Relaxed surfaces of Sc2Rh3Au3 (P4mm)

Miller indices refer to the conventional cell with roughly a = 4.0 Å, c = 8.0 Å. A slab's termination, or an adsorbate's site, needn't be the most stable one. Unless it was free, the lattice is the bulk crystal's, which may come from another functional.

A (100) slab with Au9RhSc2 beyond the crystal's formula (Au15Rh7Sc6), relaxed in r2SCAN:
28
Lattice="4.0337 0 0 0 7.9652 0 0 0 27.001" pbc="T T F"
Au 0 1.822 7.342
Au 2.017 3.849 7.384
Au 0 5.841 7.414
Au 2.017 7.822 7.426
Rh 2.017 1.869 9.368
Sc 0 3.645 9.447
Au 2.017 5.847 9.483
Sc 0 0.047 9.604
Rh 2.017 7.883 11.444
Rh 0 1.858 11.465
Au 2.017 3.769 11.47
Au 0 5.85 11.5
Sc 0 0.079 13.501
Rh 2.017 1.833 13.501
Sc 0 3.599 13.501
Au 2.017 5.882 13.501
Rh 0 1.858 15.536
Au 2.017 3.769 15.531
Au 0 5.85 15.501
Rh 2.017 7.883 15.557
Sc 0 0.047 17.397
Au 2.017 5.847 17.518
Rh 2.017 1.869 17.633
Sc 0 3.645 17.554
Au 2.017 3.849 19.617
Au 0 5.841 19.587
Au 2.017 7.822 19.575
Au 0 1.822 19.659

A (100) slab with Au13RhSc2 beyond the crystal's formula (Au28Rh16Sc12), relaxed in r2SCAN:
56
Lattice="7.9652 0 0 0 8.0674 0 0 0 27.001" pbc="T T F"
Au 1.822 0 7.33
Au 5.847 0 7.421
Au 3.817 2.027 7.396
Au 7.86 2.036 7.432
Au 5.846 4.034 7.438
Au 3.817 6.041 7.396
Au 7.86 6.032 7.432
Rh 1.839 4.034 7.568
Sc 3.64 0 9.439
Rh 1.866 2.011 9.406
Sc 3.608 4.034 9.403
Rh 1.866 6.056 9.406
Au 5.85 2.011 9.465
Sc 0.086 4.034 9.549
Au 5.85 6.056 9.465
Sc 0.052 0 9.577
Rh 1.845 0 11.458
Au 5.852 0 11.494
Au 3.77 2.015 11.475
Rh 7.882 2.008 11.46
Rh 1.847 4.034 11.49
Au 5.862 4.034 11.485
Au 3.77 6.052 11.475
Rh 7.882 6.059 11.46
Sc 0.073 0 13.501
Sc 3.581 0 13.501
Rh 1.827 2.026 13.501
Au 5.873 2.019 13.501
Sc 0.06 4.034 13.501
Sc 3.61 4.034 13.501
Rh 1.827 6.041 13.501
Au 5.873 6.049 13.501
Rh 1.845 0 15.543
Au 5.852 0 15.507
Au 3.77 2.015 15.526
Rh 7.882 2.008 15.541
Rh 1.847 4.034 15.511
Au 5.862 4.034 15.516
Au 3.77 6.052 15.526
Rh 7.882 6.059 15.541
Sc 0.052 0 17.424
Au 5.85 2.011 17.536
Sc 0.086 4.034 17.452
Au 5.85 6.056 17.536
Sc 3.64 0 17.562
Rh 1.866 2.011 17.595
Sc 3.608 4.034 17.598
Rh 1.866 6.056 17.595
Rh 1.839 4.034 19.433
Au 5.847 0 19.58
Au 3.817 2.027 19.605
Au 7.86 2.036 19.569
Au 5.846 4.034 19.563
Au 3.817 6.041 19.605
Au 7.86 6.032 19.569
Au 1.822 0 19.671

A (100) slab with Au4 beyond the crystal's formula (Au13Rh9Sc6), relaxed in r2SCAN:
28
Lattice="4.0337 0 0 0 7.9652 0 0 0 27.001" pbc="T T F"
Au 2.017 3.779 7.4
Au 0 5.847 7.431
Au 2.017 7.899 7.433
Rh 0 1.838 7.555
Sc 0 3.598 9.394
Sc 0 0.088 9.526
Rh 2.017 1.857 9.461
Au 2.017 5.851 9.451
Rh 0 1.837 11.483
Au 2.017 3.777 11.481
Au 0 5.869 11.475
Rh 2.017 7.887 11.48
Sc 0 0.053 13.501
Rh 2.017 1.829 13.501
Sc 0 3.602 13.501
Au 2.017 5.868 13.501
Rh 0 1.837 15.518
Au 2.017 3.777 15.52
Au 0 5.869 15.526
Rh 2.017 7.887 15.521
Sc 0 0.088 17.475
Rh 2.017 1.857 17.54
Au 2.017 5.851 17.55
Sc 0 3.598 17.607
Rh 0 1.838 19.446
Au 2.017 3.779 19.601
Au 0 5.847 19.57
Au 2.017 7.899 19.568
